Relaxed structures: Au(001) on GaPO4(01−12) (berlinite structure)

The metal film is strained to fit the substrate, and the learned potential PET-MAD placed it. DFT then relaxed the substrate's upper half and the film's two nearest planes, with the rest of the film rigid.

The interface (60 Au, 18 Ga, 72 O and 18 P atoms), relaxed in r2SCAN+rVV10:
168
Lattice="-9.6899 0 0 -4.8449 -13.8568 0 0 0 28.137" pbc="T T F"
O -6.267 -1.222 5.5
O -1.422 -1.222 5.5
O -12.044 -8.478 5.709
O -7.199 -8.478 5.709
O -7.501 -3.582 5.687
O -2.656 -3.582 5.687
O -13.824 -12.791 6.092
O -8.979 -12.791 6.092
O -11.184 -6.122 6.13
O -6.339 -6.122 6.13
P -7.11 -2.23 6.325
P -2.265 -2.23 6.325
O -11.831 -11.351 6.593
O -6.987 -11.351 6.593
O -9.23 -10.346 6.568
O -4.385 -10.346 6.568
Ga -10.938 -9.765 6.609
Ga -6.093 -9.765 6.609
Ga -9.795 -0.488 6.599
Ga -4.95 -0.488 6.599
P -11.726 -7.408 6.788
P -6.881 -7.408 6.788
P -13.31 -11.621 6.932
P -8.465 -11.621 6.932
O -8.344 -1.556 6.93
O -3.499 -1.556 6.93
Ga -11.279 -4.553 7.031
Ga -6.434 -4.553 7.031
O -6.114 -2.76 7.419
O -1.269 -2.76 7.419
O -10.65 -8.182 7.597
O -5.805 -8.182 7.597
O -8.067 -6.995 7.692
O -3.222 -6.995 7.692
O -6.002 -0.012 8.04
O -1.157 -0.012 8.04
O -13.429 -11.942 8.437
O -8.585 -11.942 8.437
O -10.806 -5.197 8.71
O -5.961 -5.197 8.71
O -11.346 -10.238 9.442
O -6.501 -10.238 9.442
O -9.041 -3.605 9.437
O -4.196 -3.605 9.437
Ga -8.364 -7.384 9.5
Ga -3.519 -7.384 9.5
P -5.938 -0.452 9.506
P -1.093 -0.452 9.506
O -6.674 -1.775 9.761
O -1.829 -1.775 9.761
Ga -12.341 -11.7 9.899
Ga -7.497 -11.7 9.899
O -9.314 -8.895 9.894
O -4.469 -8.895 9.894
P -9.927 -4.771 9.899
P -5.082 -4.771 9.899
O -9.314 -0.648 9.904
O -4.469 -0.648 9.904
O -11.53 -7.776 10.125
O -6.692 -7.781 10.141
O -6.525 -13.166 10.345
P -10.771 -9.082 10.309
P -5.925 -9.085 10.313
O -8.978 -5.897 10.282
O -4.155 -5.911 10.3
Ga -8.363 -2.149 10.329
O -11.369 -13.169 10.369
Ga -3.517 -2.157 10.374
O -10.815 -4.446 11.107
O -5.992 -4.447 11.099
O -8.559 -11.469 11.384
O -13.397 -11.419 11.355
O -10.837 -9.488 11.813
O -5.98 -9.487 11.819
O -8.621 -7.674 12.056
O -3.711 -7.716 12.052
O -3.367 -2.721 12.099
O -8.199 -2.419 12.159
O -5.851 -1.42 12.259
P -13.248 -11.881 12.822
P -8.341 -11.819 12.873
Ga -5.953 -4.978 12.858
Ga -10.838 -4.93 12.884
Ga -9.475 -9.07 12.979
Ga -4.583 -9.116 12.957
P -6.97 -2.15 13.049
O -1.733 -1.085 13.045
O -14.068 -13.113 13.123
O -11.76 -12.15 13.129
O -6.879 -12.027 13.193
Ga -10.817 -13.694 13.268
O -9.113 -13.086 13.293
P -8.393 -6.773 13.297
P -3.525 -6.817 13.302
O -4.25 -5.467 13.27
O -9.114 -5.426 13.278
O -6.895 -6.459 13.447
P -2.624 -2.294 13.394
O -11.723 -6.476 13.465
O -3.978 -10.655 13.682
O -8.876 -10.608 13.691
O -6.528 -3.47 13.704
O -1.684 -3.483 13.799
Ga -5.992 -13.48 14.031
O -7.205 -1.075 14.158
O -4.152 -7.799 14.348
O -8.973 -7.763 14.364
O -3.589 -2.046 14.534
Au -6.102 -13.328 16.433
Au -3.328 -3.299 16.491
Au -4.247 -0.233 16.517
Au -12.893 -12.378 16.61
Au -10.068 -11.416 16.575
Au -7.096 -10.547 16.577
Au -11.088 -8.733 16.627
Au -7.974 -7.738 16.642
Au -5.192 -6.77 16.616
Au -2.222 -5.962 16.622
Au -9.076 -4.955 16.636
Au -6.23 -4.083 16.601
Au -10.009 -2.22 16.577
Au -7.151 -1.297 16.629
Au -4.24 -9.7 16.655
Au -5.148 -2.192 18.446
Au -2.326 -1.292 18.432
Au -10.979 -13.322 18.5
Au -8.072 -12.394 18.481
Au -5.224 -11.511 18.512
Au -11.972 -10.549 18.547
Au -9.046 -9.61 18.483
Au -6.142 -8.7 18.508
Au -3.281 -7.756 18.514
Au -10.022 -6.86 18.504
Au -7.127 -5.902 18.533
Au -4.212 -4.954 18.498
Au -11.05 -4.019 18.481
Au -8.102 -3.115 18.529
Au -9.101 -0.364 18.511
Au -6.165 -13.299 20.435
Au -12.948 -12.375 20.435
Au -10.041 -11.451 20.435
Au -7.134 -10.527 20.435
Au -4.227 -9.604 20.435
Au -11.01 -8.68 20.435
Au -8.103 -7.756 20.435
Au -5.196 -6.832 20.435
Au -2.29 -5.908 20.435
Au -9.072 -4.985 20.435
Au -6.165 -4.061 20.435
Au -3.259 -3.137 20.435
Au -10.041 -2.213 20.435
Au -7.134 -1.289 20.435
Au -4.228 -0.366 20.435
Au -11.01 -13.299 22.485
Au -8.103 -12.375 22.485
Au -5.197 -11.451 22.485
Au -11.979 -10.527 22.485
Au -9.072 -9.603 22.485
Au -6.166 -8.68 22.485
Au -3.259 -7.756 22.485
Au -10.041 -6.832 22.485
Au -7.135 -5.908 22.485
Au -4.228 -4.985 22.485
Au -11.01 -4.061 22.485
Au -8.104 -3.137 22.485
Au -5.196 -2.213 22.485
Au -2.29 -1.289 22.485
Au -9.072 -0.366 22.485

The substrate's slab alone (18 Ga, 72 O and 18 P atoms), relaxed in r2SCAN+rVV10:
108
Lattice="-9.6899 0 0 -4.8449 -13.8568 0 0 0 28.137" pbc="T T F"
O -6.267 -1.222 5.5
O -1.422 -1.222 5.5
O -12.044 -8.478 5.709
O -7.199 -8.478 5.709
O -7.501 -3.582 5.687
O -2.656 -3.582 5.687
O -13.824 -12.791 6.092
O -8.979 -12.791 6.092
O -11.184 -6.122 6.13
O -6.339 -6.122 6.13
P -7.11 -2.23 6.325
P -2.265 -2.23 6.325
O -11.831 -11.351 6.593
O -6.987 -11.351 6.593
O -9.23 -10.346 6.568
O -4.385 -10.346 6.568
Ga -10.938 -9.765 6.609
Ga -6.093 -9.765 6.609
Ga -9.795 -0.488 6.599
Ga -4.95 -0.488 6.599
P -11.726 -7.408 6.788
P -6.881 -7.408 6.788
P -13.31 -11.621 6.932
P -8.465 -11.621 6.932
O -8.344 -1.556 6.93
O -3.499 -1.556 6.93
Ga -11.279 -4.553 7.031
Ga -6.434 -4.553 7.031
O -6.114 -2.76 7.419
O -1.269 -2.76 7.419
O -10.65 -8.182 7.597
O -5.805 -8.182 7.597
O -8.067 -6.995 7.692
O -3.222 -6.995 7.692
O -6.002 -0.012 8.04
O -1.157 -0.012 8.04
O -13.429 -11.942 8.437
O -8.585 -11.942 8.437
O -10.806 -5.197 8.71
O -5.961 -5.197 8.71
O -11.346 -10.238 9.442
O -6.501 -10.238 9.442
O -9.041 -3.605 9.437
O -4.196 -3.605 9.437
Ga -8.364 -7.384 9.5
Ga -3.519 -7.384 9.5
P -5.938 -0.452 9.506
P -1.093 -0.452 9.506
O -6.674 -1.775 9.761
O -1.829 -1.775 9.761
Ga -12.341 -11.7 9.899
Ga -7.497 -11.7 9.899
O -9.314 -8.895 9.894
O -4.469 -8.895 9.894
P -9.927 -4.771 9.899
P -5.082 -4.771 9.899
O -9.314 -0.648 9.904
O -4.469 -0.648 9.904
O -11.53 -7.778 10.124
O -6.692 -7.79 10.142
P -10.771 -9.081 10.315
P -5.917 -9.083 10.328
O -8.969 -5.891 10.262
O -4.143 -5.904 10.285
O -11.378 -13.17 10.363
Ga -8.347 -2.178 10.357
Ga -3.542 -2.182 10.371
O -6.468 -13.164 10.463
O -5.992 -4.459 11.097
O -10.81 -4.439 11.102
O -8.621 -11.515 11.324
O -13.371 -11.327 11.338
O -10.825 -9.482 11.82
O -5.97 -9.513 11.822
O -3.756 -7.721 12.042
O -3.439 -2.826 12.047
O -8.603 -7.616 12.055
O -8.21 -2.39 12.177
O -5.868 -1.407 12.241
Ga -6.061 -13.512 12.563
O -1.505 -1.378 12.594
P -13.227 -11.836 12.788
P -8.433 -11.762 12.838
O -14.037 -13.13 12.936
Ga -5.953 -4.97 12.876
Ga -10.873 -4.92 12.895
Ga -4.596 -9.097 13.006
Ga -9.501 -8.954 12.999
O -11.78 -12.151 13.15
O -6.943 -12.049 13.119
P -6.969 -2.135 13.074
Ga -10.842 -13.728 13.304
O -9.203 -12.981 13.31
P -3.531 -6.836 13.306
P -8.421 -6.72 13.322
O -4.263 -5.493 13.284
O -9.132 -5.368 13.256
P -2.629 -2.294 13.278
O -11.726 -6.496 13.415
O -6.924 -6.415 13.495
O -8.815 -10.509 13.622
O -4.052 -10.698 13.682
O -6.521 -3.457 13.697
O -1.823 -3.516 13.809
O -7.191 -1.067 14.181
O -3.421 -1.589 14.289
O -4.103 -7.829 14.362
O -9.044 -7.693 14.366

The substrate's slab alone (18 Ga, 72 O and 18 P atoms), relaxed in r2SCAN+rVV10:
108
Lattice="-9.6899 0 0 -4.8449 -13.8568 0 0 0 28.137" pbc="T T F"
O -6.267 -1.222 5.5
O -1.422 -1.222 5.5
O -12.044 -8.478 5.709
O -7.199 -8.478 5.709
O -7.501 -3.582 5.687
O -2.656 -3.582 5.687
O -13.824 -12.791 6.092
O -8.979 -12.791 6.092
O -11.184 -6.122 6.13
O -6.339 -6.122 6.13
P -7.11 -2.23 6.325
P -2.265 -2.23 6.325
O -11.831 -11.351 6.593
O -6.987 -11.351 6.593
O -9.23 -10.346 6.568
O -4.385 -10.346 6.568
Ga -10.938 -9.765 6.609
Ga -6.093 -9.765 6.609
Ga -9.795 -0.488 6.599
Ga -4.95 -0.488 6.599
P -11.726 -7.408 6.788
P -6.881 -7.408 6.788
P -13.31 -11.621 6.932
P -8.465 -11.621 6.932
O -8.344 -1.556 6.93
O -3.499 -1.556 6.93
Ga -11.279 -4.553 7.031
Ga -6.434 -4.553 7.031
O -6.114 -2.76 7.419
O -1.269 -2.76 7.419
O -10.65 -8.182 7.597
O -5.805 -8.182 7.597
O -8.067 -6.995 7.692
O -3.222 -6.995 7.692
O -6.002 -0.012 8.04
O -1.157 -0.012 8.04
O -13.429 -11.942 8.437
O -8.585 -11.942 8.437
O -10.806 -5.197 8.71
O -5.961 -5.197 8.71
O -11.346 -10.238 9.442
O -6.501 -10.238 9.442
O -9.041 -3.605 9.437
O -4.196 -3.605 9.437
Ga -8.364 -7.384 9.5
Ga -3.519 -7.384 9.5
P -5.938 -0.452 9.506
P -1.093 -0.452 9.506
O -6.674 -1.775 9.761
O -1.829 -1.775 9.761
Ga -12.341 -11.7 9.899
Ga -7.497 -11.7 9.899
O -9.314 -8.895 9.894
O -4.469 -8.895 9.894
P -9.927 -4.771 9.899
P -5.082 -4.771 9.899
O -9.314 -0.648 9.904
O -4.469 -0.648 9.904
O -11.527 -7.78 10.12
O -6.682 -7.78 10.12
P -10.768 -9.082 10.315
P -5.923 -9.082 10.315
O -8.992 -5.908 10.29
O -4.147 -5.908 10.29
O -11.364 -13.17 10.38
O -6.52 -13.17 10.38
Ga -8.367 -2.158 10.361
Ga -3.522 -2.158 10.361
O -10.818 -4.451 11.11
O -5.973 -4.451 11.11
O -13.458 -11.493 11.336
O -8.613 -11.493 11.336
O -10.817 -9.48 11.823
O -5.972 -9.48 11.823
O -8.54 -7.691 12.045
O -3.695 -7.691 12.045
O -8.093 -2.528 12.148
O -3.248 -2.528 12.148
O -5.777 -1.47 12.225
O -0.932 -1.47 12.225
P -13.249 -11.83 12.826
P -8.404 -11.83 12.826
Ga -10.775 -4.999 12.877
Ga -5.93 -4.999 12.877
Ga -9.44 -9.043 12.983
Ga -4.595 -9.043 12.983
Ga -10.88 -13.708 13.145
Ga -6.035 -13.708 13.145
O -11.765 -12.119 13.097
O -6.92 -12.119 13.097
P -6.891 -2.188 13.053
P -2.046 -2.188 13.053
O -9.048 -5.445 13.25
O -4.203 -5.445 13.25
O -14.037 -13.062 13.259
O -9.192 -13.062 13.26
P -8.346 -6.806 13.312
P -3.501 -6.806 13.312
O -11.693 -6.484 13.477
O -6.848 -6.484 13.477
O -8.811 -10.599 13.651
O -3.966 -10.599 13.651
O -6.419 -3.476 13.74
O -1.574 -3.476 13.74
O -7.163 -1.076 14.102
O -2.318 -1.076 14.102
O -8.966 -7.772 14.358
O -4.121 -7.772 14.358

The strained film alone (60 Au atoms), relaxed in r2SCAN+rVV10:
60
Lattice="-9.6899 0 0 -4.8449 -13.8568 0 0 0 28.137" pbc="T T F"
Au -8.898 -13.525 16.607
Au -5.991 -12.602 16.607
Au -12.774 -11.678 16.607
Au -9.867 -10.754 16.607
Au -6.96 -9.83 16.607
Au -4.053 -8.907 16.607
Au -10.836 -7.983 16.607
Au -7.929 -7.059 16.607
Au -5.022 -6.135 16.607
Au -2.115 -5.212 16.607
Au -8.898 -4.288 16.607
Au -5.991 -3.364 16.607
Au -3.084 -2.44 16.607
Au -9.867 -1.516 16.607
Au -6.96 -0.592 16.607
Au -13.741 -13.524 18.51
Au -10.834 -12.6 18.51
Au -7.927 -11.676 18.51
Au -5.02 -10.752 18.51
Au -11.803 -9.829 18.51
Au -8.896 -8.905 18.51
Au -5.989 -7.981 18.51
Au -3.082 -7.057 18.51
Au -9.865 -6.133 18.51
Au -6.958 -5.21 18.51
Au -4.051 -4.286 18.51
Au -10.834 -3.362 18.51
Au -7.927 -2.438 18.51
Au -5.02 -1.514 18.51
Au -2.113 -0.591 18.51
Au -8.89 -13.52 20.435
Au -5.983 -12.596 20.435
Au -12.766 -11.672 20.435
Au -9.859 -10.748 20.435
Au -6.952 -9.824 20.435
Au -4.045 -8.901 20.435
Au -10.828 -7.977 20.435
Au -7.921 -7.053 20.435
Au -5.014 -6.129 20.435
Au -2.107 -5.205 20.435
Au -8.89 -4.282 20.435
Au -5.983 -3.358 20.435
Au -3.076 -2.434 20.435
Au -9.859 -1.51 20.435
Au -6.952 -0.586 20.435
Au -13.735 -13.52 22.485
Au -10.828 -12.596 22.485
Au -7.921 -11.672 22.485
Au -5.014 -10.748 22.485
Au -11.797 -9.824 22.485
Au -8.89 -8.9 22.485
Au -5.983 -7.977 22.485
Au -3.076 -7.053 22.485
Au -9.859 -6.129 22.485
Au -6.952 -5.205 22.485
Au -4.045 -4.282 22.485
Au -10.828 -3.358 22.485
Au -7.921 -2.434 22.485
Au -5.014 -1.51 22.485
Au -2.107 -0.586 22.485
